Relaxed structures: P4mm BaTiO3(110) on I-42d ZnSiAs2(110)

2 cells of BaTiO3(110) on 1 of ZnSiAs2(110), with [1-1-1] along [1-11]; the film is strained by −2.1% and −3.1% in the plane and +1.9% along its normal. The learned potential PET-MAD placed the film on the substrate, for up to three pairs of terminations. DFT then relaxed up to 6 Å on each side of the interface, with the rest of the substrate held and the rest of the film rigid, and the same atoms of each slab alone.

The strained slab of P4mm BaTiO3(110) alone (14 Ba, 42 O and 14 Ti atoms), relaxed in r2SCAN+rVV10:
70
Lattice="6.734 0 0 -2.0907 6.4012 0 0 0 33.6" pbc="T T F"
O 5.955 0.506 7.024
O 1.542 3.706 7.024
Ba -0.697 2.88 8.056
Ba 1.625 6.081 8.054
O 1.612 1.217 8.209
O 3.933 4.418 8.209
Ti 2.507 2.998 8.298
Ti -1.905 6.198 8.298
O 3.867 2.027 9.583
O -0.545 5.228 9.583
O 6.024 0.46 9.714
O 1.612 3.661 9.714
Ba 1.484 1.281 11.091
Ti 4.764 1.296 11.061
O -0.671 2.897 11.062
Ti 0.352 4.497 11.061
Ba 3.806 4.482 11.09
O 1.65 6.097 11.062
O 5.996 0.487 12.532
O 3.783 2.091 12.466
O 1.584 3.687 12.532
O -0.63 5.292 12.466
O 1.544 1.308 13.935
Ba -0.743 2.883 13.933
Ti 2.557 2.876 13.932
O 3.865 4.509 13.935
Ti -1.855 6.077 13.932
Ba 1.579 6.083 13.933
O 5.999 0.488 15.352
O 3.793 2.087 15.386
O 1.587 3.689 15.352
O -0.619 5.288 15.386
Ba 1.464 1.283 16.798
Ti 4.763 1.276 16.796
O -0.663 2.909 16.799
Ti 0.351 4.476 16.796
Ba 3.785 4.483 16.798
O 1.659 6.109 16.799
O 3.793 2.089 18.217
O -0.619 5.289 18.217
O 5.999 0.487 18.25
O 1.587 3.688 18.25
O 1.544 1.308 19.664
Ba -0.743 2.883 19.662
Ti 2.557 2.876 19.66
O 3.865 4.509 19.664
Ti -1.855 6.077 19.66
Ba 1.579 6.083 19.662
O 5.999 0.488 21.081
O 3.793 2.087 21.115
O 1.587 3.689 21.081
O -0.619 5.288 21.115
Ba 1.475 1.286 22.494
Ti 4.757 1.297 22.543
O -0.676 2.906 22.537
Ti 0.344 4.498 22.543
Ba 3.797 4.487 22.494
O 1.646 6.106 22.537
O 6.017 0.466 23.887
O 1.604 3.667 23.887
O 3.867 2.035 24.016
O -0.545 5.235 24.016
Ti 2.501 2.995 25.292
Ti -1.911 6.195 25.292
O 1.616 1.225 25.391
O 3.937 4.425 25.391
Ba -0.698 2.884 25.567
Ba 1.624 6.084 25.567
O 5.964 0.506 26.583
O 1.552 3.707 26.583
